Relaxed structures: Fm-3m MgSe(100) on P31c Si3N4(10-10)

6 cells of MgSe(100) on 2 of Si3N4(10-10), with [011] along [1-210]; the film is strained by +0.5% and −2.9% in the plane and +0.9% along its normal. The learned potential PET-MAD placed the film on the substrate, for up to three pairs of terminations. DFT then relaxed up to 6 Å on each side of the interface, with the rest of the substrate held and the rest of the film rigid, and the same atoms of each slab alone.

The interface (42 Mg, 96 N, 42 Se and 72 Si atoms), relaxed in r2SCAN+rVV10:
252
Lattice="0 7.7442 0 -11.2272 0 0 0 0 51.84" pbc="T T F"
Si -5.657 0.753 6.79
Si -0.044 0.753 6.79
N -9.63 1.053 6.932
N -4.016 1.053 6.932
N -9.039 3.832 7.067
N -3.425 3.832 7.067
N -6.952 1.631 7.262
N -1.338 1.631 7.262
N -11.148 6.882 7.282
N -5.534 6.882 7.282
Si -8.588 2.337 7.414
Si -2.974 2.337 7.414
N -8.276 6.314 7.639
N -2.663 6.314 7.639
Si -9.547 7.311 7.893
Si -3.933 7.311 7.893
Si -8.569 4.718 8.382
Si -2.955 4.718 8.382
Si -6.773 6.425 8.401
Si -1.159 6.425 8.401
Si -6.821 1.581 9.081
Si -1.208 1.581 9.081
N -6.881 4.861 9.078
N -1.267 4.861 9.078
N -8.334 2.305 9.231
N -2.721 2.305 9.231
N -11.06 2.429 9.569
N -5.447 2.429 9.569
N -9.642 7.73 9.562
N -6.766 7.704 9.576
N -4.028 7.73 9.562
N -1.152 7.704 9.576
N -9.76 4.974 9.696
N -4.146 4.974 9.696
Si -5.645 4.106 10.007
Si -0.031 4.106 10.007
Si -9.627 1.611 10.093
Si -4.014 1.611 10.093
Si -9.611 6.413 10.646
Si -3.997 6.413 10.646
Si -6.785 7.4 11.248
Si -1.172 7.4 11.248
N -8.209 6.502 11.644
N -2.595 6.502 11.644
N -5.929 3.872 11.739
N -0.316 3.872 11.739
N -11.004 6.506 11.667
N -5.39 6.506 11.667
N -9.697 1.687 11.815
N -4.083 1.687 11.815
N -6.89 1.158 12.12
N -1.277 1.158 12.12
Si -5.615 2.301 12.39
Si -0.001 2.301 12.39
Si -5.615 5.221 12.774
Si -0.001 5.221 12.774
Si -8.422 1.349 12.94
Si -2.808 1.349 12.94
Si -8.422 6.173 13.324
Si -2.808 6.173 13.324
N -9.697 5.03 13.594
N -4.083 5.03 13.594
N -6.89 5.559 13.9
N -1.277 5.559 13.9
N -8.736 0 13.975
N -3.123 0 13.975
N -8.203 2.628 14.098
N -2.589 2.628 14.098
N -11.009 2.664 14.077
N -5.396 2.664 14.077
Si -9.587 3.558 14.511
Si -3.973 3.558 14.511
Si -6.78 2.557 15.089
Si -1.166 2.557 15.089
Si -6.78 5.501 15.632
Si -1.166 5.501 15.632
Si -8.422 0.222 15.661
Si -2.808 0.222 15.661
N -6.89 1.028 15.905
N -1.277 1.028 15.905
N -9.584 3.872 16.21
N -6.777 3.872 16.21
N -3.97 3.872 16.21
N -1.163 3.872 16.21
N -11.009 6.324 16.231
N -8.203 6.324 16.189
N -5.396 6.324 16.231
N -2.589 6.324 16.189
N -9.697 1.028 16.516
N -4.083 1.028 16.516
Si -5.615 0.222 16.76
Si -0.001 0.222 16.76
Si -9.587 5.501 16.789
Si -3.973 5.501 16.789
Si -9.587 2.557 17.332
Si -3.973 2.557 17.332
Si -6.78 3.558 17.91
Si -1.166 3.558 17.91
N -11.009 2.628 18.323
N -5.396 2.628 18.323
N -8.203 2.664 18.344
N -2.589 2.664 18.344
N -5.929 0 18.446
N -0.316 0 18.446
N -9.697 5.559 18.521
N -4.083 5.559 18.521
N -6.89 5.03 18.826
N -1.277 5.03 18.826
Si -5.615 6.173 19.097
Si -0.001 6.173 19.097
Si -5.615 1.349 19.481
Si -0.001 1.349 19.481
Si -8.422 5.221 19.647
Si -2.808 5.221 19.647
Si -8.422 2.301 20.03
Si -2.808 2.301 20.03
N -9.697 1.158 20.301
N -4.083 1.158 20.301
N -6.86 1.735 20.616
N -1.258 1.721 20.616
N -8.731 3.883 20.693
N -3.131 3.879 20.703
N -11.01 6.507 20.773
N -8.198 6.511 20.758
N -5.397 6.521 20.778
N -2.59 6.505 20.777
Si -9.591 7.403 21.196
Si -3.978 7.417 21.216
Si -6.799 6.439 21.77
Si -1.18 6.413 21.772
Si -1.21 1.619 22.344
Si -6.783 1.649 22.351
Si -8.416 4.122 22.389
Si -2.859 4.099 22.417
N -1.315 4.921 22.659
N -6.928 4.974 22.692
N -8.229 2.461 22.838
N -6.845 0.009 22.852
N -2.635 2.439 22.877
N -9.595 7.7 22.877
N -3.967 7.716 22.899
N -1.185 7.727 22.86
N -11.098 2.436 23.15
N -5.502 2.341 23.268
N -9.679 4.901 23.288
Si -9.554 1.58 23.387
N -4.052 4.888 23.387
Si -3.971 1.582 23.492
Si -0.045 4.281 23.669
Si -5.735 4.664 23.959
Si -9.652 6.437 24.109
Si -3.983 6.466 24.122
Si -6.819 7.354 24.528
Si -1.178 7.34 24.554
N -5.556 6.281 24.797
N -11.095 6.415 24.974
N -9.716 1.554 25.099
Si -5.808 2.248 25.092
Si -0.078 2.223 25.065
N -8.327 6.744 25.221
N -2.742 6.897 25.221
N -1.288 1.129 25.346
N -4.146 1.605 25.253
N -6.301 3.809 25.315
N -0.382 3.818 25.268
N -6.959 1.045 25.47
Si -8.582 0.656 26.013
Si -2.837 0.758 26.005
Mg -7.274 5.111 26.542
Mg -0.201 5.236 26.654
Se -9.376 0.594 28.101
Se -9.372 4.403 28.125
Se -2.21 0.701 28.194
Se -2.004 4.506 28.402
Se -5.67 0.744 28.49
Mg -0.053 2.592 28.569
Se -5.75 4.585 28.587
Mg -7.537 2.511 28.742
Mg -3.963 2.701 28.695
Mg -3.966 6.448 28.725
Mg -9.418 4.711 31.021
Se -0.042 2.557 31.146
Mg -5.726 0.683 31.157
Mg -1.89 4.601 31.159
Se -0.091 6.544 31.237
Se -7.647 2.642 31.307
Se -3.791 2.655 31.321
Mg -5.764 4.614 31.296
Se -3.794 6.517 31.317
Mg -1.952 0.679 31.446
Se -7.57 6.529 31.354
Mg -9.413 0.595 31.451
Se -9.441 0.704 34.048
Se -5.699 0.704 34.048
Se -1.956 0.704 34.048
Mg -7.57 2.64 34.048
Mg -3.828 2.64 34.048
Mg -0.085 2.64 34.048
Se -9.441 4.576 34.048
Se -5.699 4.576 34.048
Se -1.956 4.576 34.048
Mg -7.57 6.512 34.048
Mg -3.828 6.512 34.048
Mg -0.085 6.512 34.048
Mg -9.441 0.704 36.798
Mg -5.699 0.704 36.798
Mg -1.956 0.704 36.798
Se -7.57 2.64 36.798
Se -3.828 2.64 36.798
Se -0.085 2.64 36.798
Mg -9.441 4.576 36.798
Mg -5.699 4.576 36.798
Mg -1.956 4.576 36.798
Se -7.57 6.512 36.798
Se -3.828 6.512 36.798
Se -0.085 6.512 36.798
Se -9.441 0.704 39.548
Se -5.699 0.704 39.548
Se -1.956 0.704 39.548
Mg -7.57 2.64 39.548
Mg -3.828 2.64 39.548
Mg -0.085 2.64 39.548
Se -9.441 4.576 39.548
Se -5.699 4.576 39.548
Se -1.956 4.576 39.548
Mg -7.57 6.512 39.548
Mg -3.828 6.512 39.548
Mg -0.085 6.512 39.548
Se -7.57 2.637 42.256
Se -3.828 2.637 42.256
Se -0.085 2.637 42.256
Se -7.57 6.509 42.256
Se -3.828 6.509 42.256
Se -0.085 6.509 42.256
Mg -9.441 0.704 42.367
Mg -5.698 0.704 42.367
Mg -1.956 0.704 42.367
Mg -9.441 4.576 42.367
Mg -5.698 4.576 42.367
Mg -1.956 4.576 42.367
Mg -7.574 2.638 44.898
Mg -3.832 2.638 44.898
Mg -0.089 2.638 44.898
Mg -7.574 6.511 44.898
Mg -3.832 6.511 44.898
Mg -0.089 6.511 44.898
Se -9.444 0.7 45.121
Se -5.701 0.7 45.121
Se -1.959 0.7 45.121
Se -9.444 4.572 45.121
Se -5.701 4.572 45.121
Se -1.959 4.572 45.121

The strained slab of Fm-3m MgSe(100) alone (42 Mg and 42 Se atoms), relaxed in r2SCAN+rVV10:
84
Lattice="0 7.7442 0 -11.2272 0 0 0 0 30.24" pbc="T T F"
Se -9.427 0.704 6.774
Se -5.685 0.704 6.774
Se -1.942 0.704 6.774
Se -9.427 4.576 6.774
Se -5.685 4.576 6.774
Se -1.942 4.576 6.774
Mg -7.556 2.64 7.019
Mg -3.814 2.64 7.019
Mg -0.071 2.64 7.019
Mg -7.556 6.512 7.019
Mg -3.814 6.512 7.019
Mg -0.071 6.512 7.019
Mg -9.427 0.705 9.55
Mg -5.684 0.705 9.55
Mg -1.942 0.705 9.55
Se -7.556 2.64 9.648
Se -3.813 2.64 9.648
Se -0.071 2.64 9.648
Mg -9.427 4.577 9.55
Mg -5.684 4.577 9.55
Mg -1.942 4.577 9.55
Se -7.556 6.513 9.648
Se -3.813 6.513 9.648
Se -0.071 6.513 9.648
Se -9.425 0.705 12.369
Se -5.683 0.705 12.369
Se -1.94 0.705 12.369
Mg -7.554 2.641 12.369
Mg -3.812 2.641 12.369
Mg -0.069 2.641 12.369
Se -9.425 4.577 12.369
Se -5.683 4.577 12.369
Se -1.94 4.577 12.369
Mg -7.554 6.513 12.369
Mg -3.812 6.513 12.369
Mg -0.069 6.513 12.369
Mg -9.425 0.705 15.119
Mg -5.683 0.705 15.119
Mg -1.94 0.705 15.119
Se -7.554 2.641 15.119
Se -3.812 2.641 15.119
Se -0.069 2.641 15.119
Mg -9.425 4.577 15.119
Mg -5.683 4.577 15.119
Mg -1.94 4.577 15.119
Se -7.554 6.513 15.119
Se -3.812 6.513 15.119
Se -0.069 6.513 15.119
Se -9.425 0.705 17.869
Se -5.683 0.705 17.869
Se -1.94 0.705 17.869
Mg -7.554 2.641 17.869
Mg -3.812 2.641 17.869
Mg -0.069 2.641 17.869
Se -9.425 4.577 17.869
Se -5.683 4.577 17.869
Se -1.94 4.577 17.869
Mg -7.554 6.513 17.869
Mg -3.812 6.513 17.869
Mg -0.069 6.513 17.869
Se -7.554 2.638 20.577
Se -3.812 2.638 20.577
Se -0.07 2.638 20.577
Se -7.554 6.51 20.577
Se -3.812 6.51 20.577
Se -0.07 6.51 20.577
Mg -9.425 0.705 20.688
Mg -5.682 0.705 20.688
Mg -1.94 0.705 20.688
Mg -9.425 4.577 20.688
Mg -5.682 4.577 20.688
Mg -1.94 4.577 20.688
Mg -7.558 2.639 23.219
Mg -3.816 2.639 23.219
Mg -0.073 2.639 23.219
Mg -7.558 6.511 23.219
Mg -3.816 6.511 23.219
Mg -0.073 6.511 23.219
Se -9.428 0.7 23.442
Se -5.686 0.7 23.442
Se -1.943 0.7 23.442
Se -9.428 4.572 23.442
Se -5.686 4.572 23.442
Se -1.943 4.572 23.442

The interface (42 Mg, 96 N, 42 Se and 72 Si atoms), relaxed in r2SCAN+rVV10:
252
Lattice="0 7.7442 0 -11.2272 0 0 0 0 53.76" pbc="T T F"
N -10.384 6.242 7.171
N -4.771 6.242 7.171
N -9.709 1.291 7.354
N -4.096 1.291 7.354
N -8.443 3.973 7.752
N -2.829 3.973 7.752
Si -10.549 0.008 7.862
Si -4.936 0.008 7.862
Si -9.388 5.329 8.054
Si -3.775 5.329 8.054
Si -9.474 2.566 8.363
Si -3.86 2.566 8.363
Si -7.068 3.574 9.021
Si -1.454 3.574 9.021
N -11.09 2.799 9.259
N -5.476 2.799 9.259
N -5.782 0 9.405
N -0.168 0 9.405
N -8.212 2.407 9.561
N -2.599 2.407 9.561
N -9.683 5.553 9.727
N -4.07 5.553 9.727
N -6.954 5.07 9.926
N -1.34 5.07 9.926
Si -5.631 6.179 10.181
Si -0.017 6.179 10.181
Si -5.647 1.431 10.449
Si -0.034 1.431 10.449
Si -8.431 5.232 10.845
Si -2.817 5.232 10.845
Si -8.442 2.238 11.211
Si -2.828 2.238 11.211
N -9.784 1.181 11.423
N -4.171 1.181 11.423
N -6.88 1.651 11.71
N -1.266 1.651 11.71
N -8.733 3.848 11.815
N -3.12 3.848 11.815
N -11.046 6.541 11.869
N -5.433 6.541 11.869
N -8.233 6.516 11.964
N -2.62 6.516 11.964
Si -9.64 7.454 12.325
Si -4.027 7.454 12.325
Si -6.78 6.429 12.911
Si -1.166 6.429 12.911
Si -6.78 1.629 13.454
Si -1.166 1.629 13.454
Si -8.422 4.094 13.483
Si -2.808 4.094 13.483
N -6.89 4.9 13.727
N -1.277 4.9 13.727
N -9.584 0 14.032
N -6.777 0 14.032
N -3.97 0 14.032
N -1.163 0 14.032
N -8.203 2.452 14.011
N -2.589 2.452 14.011
N -11.009 2.452 14.053
N -5.396 2.452 14.053
N -9.697 4.9 14.337
N -4.083 4.9 14.337
Si -9.587 1.629 14.61
Si -3.973 1.629 14.61
Si -5.615 4.094 14.582
Si -0.001 4.094 14.582
Si -9.587 6.429 15.154
Si -3.973 6.429 15.154
Si -6.78 7.431 15.732
Si -1.166 7.431 15.732
N -11.009 6.5 16.145
N -5.396 6.5 16.145
N -8.203 6.536 16.166
N -2.589 6.536 16.166
N -9.697 1.687 16.343
N -4.083 1.687 16.343
N -5.929 3.872 16.268
N -0.316 3.872 16.268
N -6.89 1.158 16.648
N -1.277 1.158 16.648
Si -5.615 2.301 16.919
Si -0.001 2.301 16.919
Si -5.615 5.221 17.303
Si -0.001 5.221 17.303
Si -8.422 1.349 17.468
Si -2.808 1.349 17.468
Si -8.422 6.173 17.852
Si -2.808 6.173 17.852
N -9.697 5.03 18.123
N -4.083 5.03 18.123
N -6.89 5.559 18.428
N -1.277 5.559 18.428
N -8.736 0 18.503
N -3.123 0 18.503
N -8.203 2.628 18.626
N -2.589 2.628 18.626
N -11.009 2.664 18.605
N -5.396 2.664 18.605
Si -9.587 3.558 19.039
Si -3.973 3.558 19.039
Si -6.78 2.557 19.617
Si -1.166 2.557 19.617
Si -8.422 0.222 20.189
Si -2.808 0.222 20.189
Si -6.78 5.501 20.161
Si -1.166 5.501 20.161
N -6.89 1.028 20.434
N -1.277 1.028 20.434
N -9.584 3.872 20.739
N -6.777 3.872 20.739
N -3.97 3.872 20.739
N -1.163 3.872 20.739
N -8.203 6.324 20.718
N -2.589 6.324 20.718
N -11.009 6.324 20.76
N -5.396 6.324 20.76
N -9.697 1.028 21.044
N -4.083 1.028 21.044
Si -5.615 0.222 21.288
Si -0.001 0.222 21.288
Si -9.587 5.501 21.317
Si -3.973 5.501 21.317
Si -9.623 2.569 21.861
Si -4.006 2.566 21.861
Si -6.863 3.582 22.45
Si -1.252 3.583 22.442
N -11.073 2.646 22.813
N -5.458 2.642 22.805
N -8.287 2.699 22.929
N -2.66 2.682 22.921
N -0.299 7.727 22.945
N -9.7 5.512 23.049
N -5.909 7.72 22.979
N -4.09 5.494 23.074
N -1.381 5.071 23.305
N -6.996 5.05 23.353
Si -0.036 6.108 23.514
Si -5.647 6.096 23.588
Si -5.65 1.378 23.948
Si -0.038 1.357 23.922
Si -8.476 5.298 24.314
Si -2.838 5.261 24.327
Si -2.821 2.333 24.622
Si -8.473 2.391 24.635
N -4.171 1.236 24.887
N -9.812 1.268 24.917
N -1.301 1.605 25.05
N -6.904 1.767 25.061
N -11.048 6.314 25.157
N -5.441 6.229 25.256
N -8.655 3.933 25.43
N -2.799 3.873 25.421
N -8.299 6.714 25.414
N -2.712 6.671 25.458
Si -9.871 7.44 25.722
Si -4.303 7.449 25.759
Si -1.114 6.525 26.291
Si -6.748 6.501 26.398
Si -0.689 1.558 26.629
Si -6.532 1.599 26.716
N -5.681 0.156 26.949
N -11.206 0.071 27.011
Si -8.195 4.039 27.183
Si -2.176 4.009 27.161
N -7.27 5.417 27.545
N -1.297 5.407 27.478
N -7.54 2.488 27.637
N -1.236 2.636 27.686
Se -4.031 3.938 28.396
Se -9.805 4.161 28.937
Mg -0.339 6.405 28.988
Mg -7.822 5.932 29.533
Mg -0.523 1.996 29.62
Mg -7.93 2.149 29.706
Se -2.501 0.11 29.776
Se -9.762 0.243 29.928
Se -6.195 0.16 30.145
Mg -4.446 2.041 30.14
Mg -4.469 5.959 30.084
Se -6.326 4.024 30.457
Se -0.585 2.305 32.326
Mg -2.384 0.162 32.544
Mg -9.914 0.165 32.633
Se -0.558 5.982 32.661
Mg -6.256 0.19 32.774
Se -8.146 2.116 32.84
Se -4.223 2.11 32.779
Se -4.249 5.977 32.761
Mg -9.898 4.106 32.912
Mg -6.26 4.058 32.931
Se -8.104 6.004 32.858
Mg -2.415 4.105 32.952
Se -9.935 0.189 35.542
Se -6.192 0.189 35.542
Se -2.45 0.189 35.542
Mg -8.063 2.125 35.542
Mg -4.321 2.125 35.542
Mg -0.579 2.125 35.542
Se -9.935 4.061 35.542
Se -6.192 4.061 35.542
Se -2.45 4.061 35.542
Mg -8.063 5.997 35.542
Mg -4.321 5.997 35.542
Mg -0.579 5.997 35.542
Mg -9.935 0.189 38.292
Mg -6.192 0.189 38.292
Mg -2.45 0.189 38.292
Se -8.063 2.125 38.292
Se -4.321 2.125 38.292
Se -0.579 2.125 38.292
Mg -9.935 4.061 38.292
Mg -6.192 4.061 38.292
Mg -2.45 4.061 38.292
Se -8.063 5.997 38.292
Se -4.321 5.997 38.292
Se -0.579 5.997 38.292
Se -9.935 0.189 41.042
Se -6.192 0.189 41.042
Se -2.45 0.189 41.042
Mg -8.063 2.125 41.042
Mg -4.321 2.125 41.042
Mg -0.579 2.125 41.042
Se -9.935 4.061 41.042
Se -6.192 4.061 41.042
Se -2.45 4.061 41.042
Mg -8.063 5.997 41.042
Mg -4.321 5.997 41.042
Mg -0.579 5.997 41.042
Se -8.064 2.122 43.75
Se -4.321 2.122 43.75
Se -0.579 2.122 43.75
Se -8.064 5.994 43.75
Se -4.321 5.994 43.75
Se -0.579 5.994 43.75
Mg -9.934 0.188 43.861
Mg -6.192 0.188 43.861
Mg -2.449 0.188 43.861
Mg -9.934 4.061 43.861
Mg -6.192 4.061 43.861
Mg -2.449 4.061 43.861
Mg -8.068 2.123 46.392
Mg -4.325 2.123 46.392
Mg -0.583 2.123 46.392
Mg -8.068 5.995 46.392
Mg -4.325 5.995 46.392
Mg -0.583 5.995 46.392
Se -9.937 0.184 46.614
Se -6.195 0.184 46.614
Se -2.453 0.184 46.614
Se -9.937 4.056 46.614
Se -6.195 4.056 46.614
Se -2.453 4.056 46.614
